Relaxed structures from a DFT study of WF6 adsorbed on amorphous SiO2 with 4.1 F per nm²

They can include metastable forms and reference structures, such as a clean host or a free molecule. Learned potentials proposed many of the starting structures, and made any amorphous part.

A slab (F12H6O54Si29W), relaxed in r2SCAN+rVV10 with the first 34 atoms held:
102
Lattice="12.0481 0 0 -0.1842 12.0409 0 0 0 31" pbc="T T F"
H 6.495 8.504 5
H 1.397 2.37 5.221
H 5.891 4.253 5.189
H 11.44 11.547 5.236
O 0.269 11.591 5.618
O 0.771 2.226 5.933
O 8.161 3.645 6.092
H 10.633 4.226 6.212
Si 6.606 3.958 6.436
Si 6.571 8.685 6.449
Si 0.771 0.764 6.654
O 7.192 10.182 6.744
H 2.94 4.14 6.884
Si 9.444 3.98 7.027
O 5.941 2.668 7.147
O 7.549 7.546 7.092
O 5.076 8.57 7.086
O 2.237 0.405 7.21
O 6.488 5.182 7.481
O 9.145 0.083 7.704
O 11.695 0.874 7.784
O 9.067 5.368 7.81
O 3.884 10.753 7.875
O 9.703 2.679 7.951
Si 7.654 6.183 7.968
Si 7.948 10.878 8
Si 3.326 0.06 8.346
Si 10.2 1.178 8.301
Si 4.285 9.267 8.312
O 8.806 9.659 8.647
O 2.967 8.441 8.835
O 6.863 11.426 9.101
O 5.329 9.28 9.562
O 2.308 11.819 9.685
Si 3.011 4.299 8.328
O 3.019 5.894 8.466
O 4.472 1.161 8.658
Si 5.357 2.515 8.66
O 4.376 3.743 8.989
O 1.791 3.601 9.137
O 7.312 6.456 9.521
Si 2.849 7.024 9.576
O 6.536 2.624 9.78
O 10.351 1.107 9.902
Si 9.18 9.484 10.224
O 1.404 6.79 10.28
O 10.657 10.029 10.506
O 11.735 3.294 10.562
O 4.125 7.04 10.591
Si 1.305 3.319 10.659
O 9.007 7.967 10.739
Si 7.101 11.501 10.709
O 9.043 3.191 10.753
Si 10.456 2.377 10.913
Si 4.97 8.401 10.924
Si 7.611 2.449 10.976
Si 7.666 7.083 10.959
Si 1.998 0.289 11.13
O 7.961 0.875 11.051
O 8.14 10.351 11.1
O 1.958 1.92 11.184
O 0.315 11.815 11.356
O 6.405 7.95 11.522
O 1.736 4.578 11.623
Si 1.193 6.114 11.746
O 5.848 11.374 11.734
Si 11.405 10.613 11.812
O 4.002 9.271 11.877
O 7.997 5.931 12.034
O 2.742 11.623 12.258
O 10.709 1.838 12.402
O 11.729 6.081 12.36
O 0.218 9.356 12.352
O 7.093 2.816 12.47
O 1.933 7.196 12.718
O 10.357 11.265 12.883
Si 3.354 10.289 12.962
F 3.78 2.799 13.287
Si 1.136 8.479 13.361
Si 5.892 11.397 13.377
Si 10.258 0.72 13.463
Si 8.549 5.667 13.514
F 9.186 4.224 13.571
Si 7.368 1.932 13.817
O 6.176 0.853 13.944
O 8.731 1.062 13.852
F 1.223 2.705 13.863
Si 11.319 6.471 13.898
O 9.723 6.69 13.941
O 2.268 9.503 13.881
F 7.116 10.537 13.858
O 4.54 10.755 13.942
O 0.078 7.793 14.393
F 7.377 5.761 14.54
F 2.653 4.744 14.576
F 11.13 0.871 14.761
W 2.776 2.923 14.828
F 11.709 5.275 14.843
F 2.875 1.097 15.023
F 7.291 2.89 15.049
F 4.323 3.134 15.793
F 1.805 3.059 16.377

A slab (F12H6O54Si29W), relaxed in r2SCAN+rVV10 with the first 34 atoms held:
102
Lattice="12.0481 0 0 -0.1842 12.0409 0 0 0 31" pbc="T T F"
H 6.495 8.504 5
H 1.397 2.37 5.221
H 5.891 4.253 5.189
H 11.44 11.547 5.236
O 0.269 11.591 5.618
O 0.771 2.226 5.933
O 8.161 3.645 6.092
H 10.633 4.226 6.212
Si 6.606 3.958 6.436
Si 6.571 8.685 6.449
Si 0.771 0.764 6.654
O 7.192 10.182 6.744
H 2.94 4.14 6.884
Si 9.444 3.98 7.027
O 5.941 2.668 7.147
O 7.549 7.546 7.092
O 5.076 8.57 7.086
O 2.237 0.405 7.21
O 6.488 5.182 7.481
O 9.145 0.083 7.704
O 11.695 0.874 7.784
O 9.067 5.368 7.81
O 3.884 10.753 7.875
O 9.703 2.679 7.951
Si 7.654 6.183 7.968
Si 7.948 10.878 8
Si 3.326 0.06 8.346
Si 10.2 1.178 8.301
Si 4.285 9.267 8.312
O 8.806 9.659 8.647
O 2.967 8.441 8.835
O 6.863 11.426 9.101
O 5.329 9.28 9.562
O 2.308 11.819 9.685
Si 3.006 4.296 8.329
O 3.005 5.89 8.472
O 4.472 1.162 8.658
Si 5.357 2.515 8.66
O 4.375 3.743 8.988
O 1.79 3.589 9.137
O 7.31 6.456 9.52
Si 2.845 7.025 9.579
O 6.534 2.624 9.781
O 10.352 1.106 9.902
Si 9.181 9.482 10.223
O 1.4 6.799 10.287
O 10.658 10.026 10.505
O 11.736 3.291 10.572
O 4.125 7.038 10.588
Si 1.307 3.316 10.662
O 9.006 7.966 10.738
Si 7.101 11.499 10.709
O 9.043 3.19 10.752
Si 10.455 2.375 10.914
Si 4.97 8.399 10.923
Si 7.61 2.448 10.976
Si 7.664 7.082 10.958
Si 1.998 0.287 11.131
O 7.959 0.873 11.052
O 8.142 10.35 11.1
O 1.961 1.918 11.191
O 0.315 11.812 11.359
O 6.405 7.95 11.521
O 1.745 4.581 11.615
Si 1.195 6.113 11.749
O 5.848 11.367 11.732
Si 11.405 10.609 11.813
O 4 9.267 11.879
O 7.993 5.927 12.031
O 2.743 11.619 12.256
O 10.697 1.829 12.401
O 11.734 6.07 12.369
O 0.218 9.352 12.352
O 7.094 2.812 12.472
O 1.934 7.192 12.726
O 10.355 11.258 12.883
Si 3.352 10.286 12.963
Si 1.135 8.477 13.364
Si 5.891 11.39 13.375
Si 10.252 0.712 13.464
F 3.64 2.684 13.481
Si 8.546 5.668 13.51
F 9.186 4.227 13.572
Si 7.365 1.927 13.818
F 1.035 2.807 13.783
O 6.176 0.846 13.94
O 8.728 1.056 13.86
Si 11.314 6.471 13.902
O 9.718 6.696 13.931
O 2.266 9.501 13.882
F 7.114 10.528 13.857
O 4.537 10.754 13.943
O 0.075 7.792 14.395
F 7.377 5.763 14.539
F 2.56 4.668 14.735
F 11.13 0.863 14.76
W 2.49 2.836 14.914
F 11.686 5.281 14.861
F 2.413 1 15.011
F 7.281 2.885 15.05
F 3.929 2.864 16.051
F 1.371 2.99 16.356

A slab (F12H6O54Si29W), relaxed in r2SCAN+rVV10 with the first 34 atoms held:
102
Lattice="12.0481 0 0 -0.1842 12.0409 0 0 0 31" pbc="T T F"
H 6.495 8.504 5
H 1.397 2.37 5.221
H 5.891 4.253 5.189
H 11.44 11.547 5.236
O 0.269 11.591 5.618
O 0.771 2.226 5.933
O 8.161 3.645 6.092
H 10.633 4.226 6.212
Si 6.606 3.958 6.436
Si 6.571 8.685 6.449
Si 0.771 0.764 6.654
O 7.192 10.182 6.744
H 2.94 4.14 6.884
Si 9.444 3.98 7.027
O 5.941 2.668 7.147
O 7.549 7.546 7.092
O 5.076 8.57 7.086
O 2.237 0.405 7.21
O 6.488 5.182 7.481
O 9.145 0.083 7.704
O 11.695 0.874 7.784
O 9.067 5.368 7.81
O 3.884 10.753 7.875
O 9.703 2.679 7.951
Si 7.654 6.183 7.968
Si 7.948 10.878 8
Si 3.326 0.06 8.346
Si 10.2 1.178 8.301
Si 4.285 9.267 8.312
O 8.806 9.659 8.647
O 2.967 8.441 8.835
O 6.863 11.426 9.101
O 5.329 9.28 9.562
O 2.308 11.819 9.685
Si 3.011 4.299 8.328
O 3.018 5.894 8.466
O 4.472 1.162 8.658
Si 5.357 2.515 8.66
O 4.376 3.743 8.989
O 1.792 3.6 9.137
O 7.311 6.456 9.521
Si 2.849 7.024 9.576
O 6.536 2.623 9.78
O 10.351 1.106 9.902
Si 9.18 9.483 10.224
O 1.403 6.789 10.28
O 10.657 10.028 10.505
O 11.734 3.294 10.561
O 4.125 7.04 10.59
Si 1.305 3.318 10.659
O 9.007 7.967 10.738
Si 7.101 11.501 10.709
O 9.043 3.19 10.753
Si 10.456 2.377 10.913
Si 4.971 8.4 10.923
Si 7.611 2.448 10.976
Si 7.666 7.083 10.959
Si 1.998 0.289 11.13
O 7.961 0.874 11.052
O 8.14 10.35 11.1
O 1.957 1.92 11.184
O 0.315 11.814 11.357
O 6.405 7.95 11.522
O 1.736 4.578 11.622
Si 1.193 6.114 11.745
O 5.848 11.373 11.733
Si 11.403 10.613 11.813
O 4.002 9.27 11.877
O 7.997 5.93 12.034
O 2.742 11.622 12.258
O 10.708 1.838 12.402
O 11.73 6.08 12.36
O 0.214 9.355 12.356
O 7.092 2.816 12.47
O 1.933 7.197 12.717
O 10.354 11.266 12.881
Si 3.354 10.288 12.962
F 3.771 2.787 13.298
Si 1.135 8.479 13.362
Si 5.892 11.396 13.377
Si 10.257 0.721 13.463
Si 8.549 5.667 13.514
F 9.184 4.224 13.572
Si 7.367 1.933 13.817
O 6.177 0.852 13.943
O 8.731 1.065 13.854
F 1.21 2.706 13.859
Si 11.319 6.469 13.899
O 9.723 6.69 13.94
O 2.267 9.503 13.88
F 7.117 10.536 13.857
O 4.54 10.755 13.942
O 0.079 7.79 14.395
F 7.377 5.764 14.54
F 2.646 4.735 14.585
F 11.132 0.869 14.759
W 2.759 2.914 14.834
F 11.707 5.272 14.843
F 2.847 1.087 15.025
F 7.287 2.891 15.049
F 4.301 3.114 15.807
F 1.78 3.051 16.377
